Relaxed surfaces of Hf3Yb2O8 (P-1)

Miller indices refer to the conventional cell with roughly a = 6.3 Å, b = 7.6 Å, c = 8.1 Å, alpha = 75.9°, beta = 73.6°, gamma = 72.2°. A slab's termination, or an adsorbate's site, needn't be the most stable one. Unless it was free, the lattice is the bulk crystal's, which may come from another functional.

A (10-2) slab (24 Hf, 64 O and 16 Yb atoms), relaxed in r2SCAN:
104
Lattice="7.4404 0 0 -1.7921 15.7689 0 0 0 25.9244" pbc="T T F"
O 5.413 7.245 7.569
O 0.21 4.093 7.835
O 0.331 10.558 7.756
O 2.13 7.564 7.922
O 5.622 0.622 8.016
O 3.173 10.768 7.971
O 5.298 13.709 8.079
Yb 5.78 9.408 8.185
Yb -0.021 12.632 8.431
O 2.3 13.763 8.356
Yb -0.111 6.336 8.474
Yb 5.789 3.06 8.645
Hf 1.709 9.396 8.627
O 3.345 2.11 8.732
Hf 3.861 6.759 8.734
Hf 3.842 12.428 8.709
Hf 2.031 15.756 8.723
Hf 5.5 15.601 8.806
Hf 1.706 3.359 8.858
O 0.051 15.215 8.878
O 0.357 1.799 9.234
O 2.44 5.169 9.261
O 5.279 5.23 9.35
O -0.061 8.452 9.336
O 5.475 11.303 9.457
O 4.166 8.58 9.557
O 0.075 12.501 10.603
O 2.403 15.722 10.644
O 1.993 9.616 10.662
O 3.714 12.769 10.712
O 0.079 5.913 10.848
O 5.173 15.63 10.791
O 1.521 3.347 10.927
O 5.872 2.92 10.955
Yb 3.697 2.269 11.309
Yb 0.136 14.59 11.301
Hf 0.103 1.934 11.37
Hf 2.053 5.505 11.362
Hf 5.507 5.547 11.364
Hf 5.739 11.636 11.429
Yb 0.109 8.363 11.538
Hf 3.645 8.487 11.514
Yb 1.815 11.558 11.727
Hf 3.656 14.47 11.816
O 5.462 7.516 11.949
O 3.774 4.53 11.974
O 1.76 0.854 12.173
O 2.053 7.373 12.181
O 4.206 10.486 12.296
O -0.337 10.55 12.458
O 5.631 13.426 12.494
O 1.871 13.794 12.453
O 0.066 2.355 13.43
O 3.826 1.987 13.471
O 6.034 5.231 13.467
O 1.491 5.295 13.628
O 3.644 8.408 13.744
O 3.937 14.928 13.752
O 0.235 8.265 13.975
O 1.923 11.251 13.951
Hf 2.041 1.311 14.108
Yb 3.883 4.224 14.197
Hf 2.053 7.294 14.411
Yb 5.588 7.418 14.387
Hf -0.042 4.146 14.495
Yb 5.561 1.191 14.623
Hf 0.19 10.234 14.56
Hf 3.644 10.276 14.562
Yb 2 13.513 14.615
Hf 5.594 13.847 14.555
O 4.176 12.434 14.997
O -0.175 12.862 14.969
O 0.524 0.151 15.134
O 5.618 9.868 15.077
O 1.983 3.012 15.212
O 3.295 0.059 15.281
O 5.622 3.28 15.321
O 3.704 6.165 15.262
O 1.531 7.201 16.367
O 0.222 4.478 16.468
O 5.758 7.329 16.588
O 0.418 10.551 16.575
O 3.257 10.612 16.663
O 5.341 13.982 16.691
O 5.646 0.566 17.047
Hf 0.197 0.18 17.118
Hf 3.991 12.422 17.066
Hf 3.666 0.026 17.202
Hf 1.855 3.354 17.215
Hf 1.836 9.023 17.19
O 2.352 13.671 17.192
Hf 3.988 6.385 17.298
Yb -0.092 12.721 17.279
Yb 5.718 3.149 17.493
Yb 5.808 9.445 17.45
O 3.397 2.018 17.568
Yb -0.083 6.373 17.74
O 0.399 2.073 17.846
O 0.076 15.159 17.908
O 2.524 5.013 17.954
O 3.567 8.217 18.003
O 5.487 11.689 18.09
O 5.366 5.223 18.168
O 0.284 8.537 18.356

A (02-1) slab (24 Hf, 64 O and 16 Yb atoms), relaxed in r2SCAN:
104
Lattice="6.3095 0 0 -0.3856 18.0546 0 0 0 26.5904" pbc="T T F"
O 2.68 16.237 7.671
O -0.203 14.692 7.844
O -0.16 17.863 7.803
O 6.127 6.992 7.988
O 3.181 2.117 8.056
O 0.066 3.767 8.117
O 3.179 12.598 8.23
O 3.152 5.163 8.358
Hf 0.877 16.297 8.472
Yb 3.937 18.037 8.465
O 1.916 10.202 8.563
Yb 0.962 12.955 8.57
Yb 3.99 14.689 8.631
Hf 0.957 5.431 8.742
Yb 1.109 1.587 8.79
Hf 4.442 3.369 8.856
Hf 4.251 6.79 8.897
Hf 0.672 8.777 9.016
O 4.858 9.06 8.997
Hf 3.83 10.949 9.038
O 2.069 7.359 9.303
O 5.531 11.955 9.545
O 5.269 1.693 9.614
O 1.617 14.732 9.806
O 1.825 17.724 9.85
O 4.9 16.432 9.931
O 1.1 5.027 10.713
O 4.14 3.798 10.856
O 4.216 6.849 10.889
O 0.69 9.291 10.971
O 1.277 1.847 11.084
O 3.723 10.989 11.088
O 3.91 14.016 11.204
O 1.162 12.349 11.408
Hf 5.461 5.247 11.45
Hf 5.352 12.626 11.525
Yb 2.064 6.954 11.672
Hf 1.939 14.33 11.724
Hf 2.058 0.12 11.782
Yb 5.46 1.816 11.807
Yb 4.963 8.766 11.788
Hf 4.786 16.061 11.843
Hf 1.972 10.508 11.99
Yb 2.232 3.529 12.096
O -0.129 14.56 12.151
O 2.694 16.256 12.171
O -0.233 17.653 12.308
O 3.418 1.434 12.584
O 2.851 8.792 12.604
O -0.022 6.77 12.662
O 6.09 3.796 12.821
O 3.05 5.537 13.177
O 5.125 12.144 13.413
O 2.085 13.884 13.769
O 1.887 10.91 13.928
O 5.324 8.888 13.986
O 4.757 16.246 14.006
O 2.098 0.027 14.282
O 5.481 1.424 14.419
O 1.994 3.12 14.44
Yb 5.943 14.151 14.494
Hf -0.107 7.172 14.601
Hf 3.388 1.619 14.748
Yb 3.211 8.914 14.802
Yb 2.715 15.864 14.784
Hf -0.193 17.561 14.808
Hf 6.236 3.35 14.866
Yb -0.198 10.726 14.919
Hf 2.822 5.054 15.065
Hf 2.714 12.433 15.14
O 0.703 5.331 15.182
O 4.265 3.664 15.386
O 4.451 6.691 15.502
O 0.588 15.833 15.507
O 1.175 8.39 15.619
O 3.959 10.831 15.701
O 4.035 13.882 15.735
O 0.765 12.653 15.877
O 3.275 1.248 16.66
O -0.345 18.011 16.74
O 0.248 2.948 16.784
O 2.644 5.725 17.046
O 2.906 15.987 16.977
O -0.204 10.321 17.288
Hf 4.345 6.731 17.553
O 3.317 8.62 17.593
Hf 1.193 8.903 17.574
Hf 3.924 10.89 17.693
Hf 3.732 14.311 17.734
Hf 0.908 12.249 17.848
Yb 0.756 16.093 17.801
Yb 4.185 2.992 17.959
Yb 0.903 4.725 18.02
O -0.051 7.478 18.028
Hf 0.988 1.383 18.119
Yb 3.852 17.698 18.126
O 5.022 12.517 18.233
O 4.996 5.082 18.361
O 1.8 13.913 18.474
O 4.994 15.563 18.534
O 2.047 10.688 18.603
O 2.068 2.988 18.746
O 1.64 17.872 18.787
O 5.495 1.443 18.92

A (122) slab (24 Hf, 64 O and 16 Yb atoms), relaxed in r2SCAN with the first 46 atoms held:
104
Lattice="9.6395 0 0 4.2998 11.815 0 0 0 26.4804" pbc="T T F"
O 6.556 3.119 10.985
O 11.675 8.235 11.146
O 3.748 1.061 11.17
O 8.915 9.195 11.187
O 11.256 11.367 11.398
Hf 9.209 11.215 11.49
Hf 1.746 0.8 11.737
Yb 4.421 3.088 11.688
Hf 10.642 4.099 11.736
Yb 3.644 6.534 11.71
Hf 9.898 7.398 11.734
Hf 12.792 10.006 11.736
Yb 8 1.664 11.762
Yb 7.223 5.11 11.783
Hf 6.735 8.798 11.981
O 4.688 8.646 12.073
O 7.896 7.137 12.301
O 7.029 10.818 12.284
O 13.909 11.778 12.325
O 5.088 5.079 12.486
O 8.891 3.83 12.737
O 2.05 2.582 12.842
O 11.164 5.829 12.752
O 9.587 11.162 13.638
O 10.112 7.915 13.728
O 12.385 9.914 13.743
O 6.549 8.665 13.994
O 7.367 1.966 14.155
O 4.608 2.925 14.196
O 3.741 6.607 14.179
O 6.949 5.098 14.407
Hf 4.902 4.945 14.499
Yb 8.976 0.265 14.719
Hf 5.59 1.128 14.743
Hf 8.484 3.737 14.745
Hf 11.378 6.346 14.746
Yb 4.414 8.634 14.697
Hf 10.634 9.645 14.745
Yb 7.993 7.209 14.771
Yb 7.215 10.656 14.792
Hf 2.427 2.529 14.991
O 10.02 2.377 15.082
O 3.588 0.868 15.31
O 2.721 4.549 15.293
O 9.601 5.509 15.334
O 5.08 10.625 15.495
O 9.557 0.124 7.728
O 7.161 10.844 7.738
O 4.898 8.499 7.866
O 10.826 9.346 8.05
O 8.779 3.701 8.174
O 8.09 7.24 8.189
O 1.989 2.787 8.273
O 11.164 5.767 8.266
Hf 5.388 10.384 8.5
O 4.783 3.195 8.62
Hf 9.16 5.628 8.637
Yb 8.707 9.416 8.613
Yb 3.509 0.961 8.721
Hf 9.861 1.825 8.725
Hf 3.075 4.482 8.741
Yb 12.375 8.032 8.702
Yb 11.598 11.252 8.825
Hf 6.757 3.299 9.044
Hf 6.069 7.188 8.973
O 4.257 6.161 9.196
O 7.829 1.593 9.28
O 7.036 5.276 9.381
O 9.404 11.412 9.484
O 1.503 0.336 9.772
O 6.515 9.052 9.829
O 13.267 10.079 9.759
O 9.603 5.615 10.616
O 10.057 2.4 10.746
O 2.773 4.359 10.676
O 11.219 11.344 15.734
O 8.864 9.385 15.805
O 11.673 8.129 15.864
O 5.834 1.593 16.709
O 8.008 3.665 16.722
O 5.121 4.692 16.651
O 2.232 2.332 16.997
O 4.6 8.468 17.099
O 9.147 0.336 17.201
O 7.379 7.583 17.285
Hf 4.879 10.445 17.436
Hf 5.568 6.556 17.508
Yb 9.678 2.492 17.656
Hf 8.561 9.262 17.74
Hf 7.115 0.104 17.756
Yb 3.827 0.968 17.76
Yb 8.9 5.711 17.778
Hf 12.116 8.116 17.844
Yb 2.929 4.328 17.868
O 6.854 10.549 17.861
Hf 6.248 3.36 17.981
O 10.112 7.976 18.214
O 9.648 10.957 18.207
O 3.547 6.504 18.292
O 12.497 10.043 18.307
O 10.449 4.398 18.431
O 6.738 5.245 18.615
O 4.475 2.9 18.742
O 7.419 1.805 18.752

A (201) slab (24 Hf, 64 O and 16 Yb atoms), relaxed in r2SCAN with the first 41 atoms held:
104
Lattice="7.4404 0 0 1.8013 15.5147 0 0 0 27.0688" pbc="T T F"
Yb 5.539 5.386 11.448
Hf 1.741 11.188 11.354
Yb 7.501 8.18 11.47
Hf 3.7 14.54 11.459
Hf 7.421 14.54 11.459
Yb 7.417 2.026 11.593
Hf 3.64 8.307 11.712
O 1.849 15.254 11.91
O 5.607 3.279 12.048
O 3.265 12.544 12.128
O 7.906 12.62 12.09
O 1.912 3.461 12.329
O 7.813 5.944 12.308
O 3.398 6.166 12.388
O 1.995 9.426 12.375
O 5.455 11.41 13.511
O 4.052 14.671 13.498
O 3.736 1.86 13.558
O 7.077 14.892 13.578
O 7.482 2.043 13.838
O 6.984 8.217 13.796
O 4.184 8.292 13.758
O 5.601 5.583 13.976
Hf 3.81 12.529 14.175
Hf 1.79 2.943 14.322
Yb 5.672 3.296 14.293
Hf 3.749 6.296 14.427
Hf 7.469 6.296 14.427
Yb 7.389 12.657 14.416
Yb 1.911 15.45 14.439
Hf 5.708 9.649 14.533
Yb 1.826 9.296 14.562
Hf 3.689 0.063 14.68
O 1.898 7.009 14.879
O 7.457 10.549 15.017
O 3.314 4.299 15.097
O 0.514 4.375 15.059
O 2.043 1.181 15.344
O 3.762 10.731 15.297
O 2.222 13.214 15.277
O 5.248 13.436 15.357
O 5.791 3.169 7.566
O 1.905 3.08 7.715
O 3.593 0.443 7.901
O 2.223 9.129 8.003
O 5.23 9.05 7.996
O 3.739 6.494 8.089
Hf 7.477 3.912 8.306
Yb 3.879 4.203 8.278
Hf 1.867 7.203 8.515
Yb 7.38 10.09 8.462
Yb 5.552 1.205 8.611
Hf 3.82 10.29 8.614
Yb 5.513 13.823 8.557
Hf 5.605 7.154 8.679
Hf 2.129 1.389 8.785
O 5.332 11.631 8.787
Hf 1.883 13.474 8.825
O 7.458 7.933 9.09
O 6.095 5.248 9.223
O 7.653 14.387 9.211
O 1.364 5.261 9.333
O 2.038 11.565 9.28
O 3.439 14.535 9.283
O 7.582 2.211 9.394
O 3.672 4.24 10.522
O 2.222 7.415 10.533
O 3.828 10.065 10.617
O 5.279 7.596 10.687
O 7.445 10.33 10.694
O 2.293 1.009 10.945
O 5.187 0.951 10.903
O 5.559 13.803 10.921
Hf 1.99 5.261 11.268
Yb 5.624 11.56 11.263
Hf 3.831 2.411 11.502
O 5.643 3.02 16.439
O 7.082 6.546 16.387
O 4.132 6.569 16.354
O 5.566 9.192 16.434
O 4.259 0.139 16.54
O 7.085 0.127 16.555
O 7.454 12.727 16.644
O 1.954 9.343 16.737
Hf 3.901 4.328 17.273
Yb 7.338 4.332 17.395
Yb 1.755 7.283 17.438
Hf 3.699 10.334 17.393
Yb 7.491 10.416 17.374
Hf 1.698 13.63 17.393
Hf 5.753 13.602 17.455
Yb 1.864 1.076 17.61
Hf 5.719 1.309 17.613
Hf 5.593 7.435 17.695
O 2.094 4.975 17.762
O 3.755 14.351 17.792
O 2.253 11.742 17.938
O 5.265 11.679 17.857
O 3.783 2.404 18.053
O 5.398 5.328 18.232
O 7.399 2.169 18.279
O 7.276 8.266 18.381
O 3.995 8.579 18.384
O 7.433 14.52 18.444
